Relaxed crystal structures

Zr5Sb4 (P63/mcm), relaxed in PBEsol:
{"group": "P6_3/mcm", "cell": {"a": 8.723, "c": 5.88}, "sites": [["Zr", "4d", "1/3", "2/3", 0], ["Zr", "6g", 0.2809, 0, 0.25], ["Sb", "2b", 0, 0, 0], ["Sb", "6g", 0.6114, 0, 0.25]]}
